Relaxed crystal structures

Re6C2N (P-62m), relaxed in r2SCAN:
{"group": "P-62m", "cell": {"a": 4.934, "c": 9.791}, "sites": [["C", "3f", 0.3332, 0, 0], ["Re", "2e", 0, 0, 0.1425], ["Re", "4h", "1/3", "2/3", 0.1418], ["Re", "6i", 0.3321, 0, 0.3569], ["C", "1b", 0, 0, 0.5], ["N", "2d", "1/3", "2/3", 0.5]]}

Re16C5N3 (P-6m2), relaxed in r2SCAN:
{"group": "P-6m2", "cell": {"a": 5.698, "c": 9.789}, "sites": [["C", "1e", "2/3", "1/3", 0], ["C", "3j", 0.1668, 0.8332, 0], ["Re", "2g", 0, 0, 0.142], ["Re", "6n", 0.5005, 0.4995, 0.142], ["Re", "2i", "2/3", "1/3", 0.3559], ["Re", "6n", 0.1657, 0.8343, 0.3569], ["C", "1b", 0, 0, 0.5], ["N", "3k", 0.4997, 0.5003, 0.5]]}

Tc6C2N (P-62m), relaxed in r2SCAN:
{"group": "P-62m", "cell": {"a": 4.906, "c": 9.693}, "sites": [["C", "3f", 0.3331, 0, 0], ["Tc", "2e", 0, 0, 0.1423], ["Tc", "4h", "1/3", "2/3", 0.1413], ["Tc", "6i", 0.333, 0, 0.3584], ["C", "1b", 0, 0, 0.5], ["N", "2d", "1/3", "2/3", 0.5]]}

Tc (P63/mmc), no spin, relaxed in r2SCAN:
{"group": "P6_3/mmc", "cell": {"a": 2.736, "c": 4.381}, "sites": [["Tc", "2c", "1/3", "2/3", 0.25]]}

Re (P63/mmc), no spin, relaxed in r2SCAN:
{"group": "P6_3/mmc", "cell": {"a": 2.757, "c": 4.461}, "sites": [["Re", "2c", "1/3", "2/3", 0.25]]}

Re7CN2 (Amm2), relaxed in r2SCAN:
{"group": "Amm2", "cell": {"a": 16.856, "b": 8.518, "c": 4.917}, "sites": [["C", "2a", 0, 0, 0], ["N", "4d", 0, 0.3333, -0.0002], ["Re", "4c", 0.0836, 0, 0.3314], ["Re", "8f", 0.0831, 0.3342, 0.3339], ["Re", "4c", 0.2057, 0, 0.0022], ["Re", "8f", 0.2065, 0.3344, -0.0009], ["C", "4c", 0.291, 0, 0.3335], ["N", "8f", 0.2924, 0.3331, 0.3331], ["Re", "4c", 0.372, 0, 0.0009], ["Re", "8f", 0.3724, 0.3338, -0.0007], ["Re", "2b", 0.5, 0, 0.333], ["Re", "4e", 0.5, 0.3335, 0.3333]]}
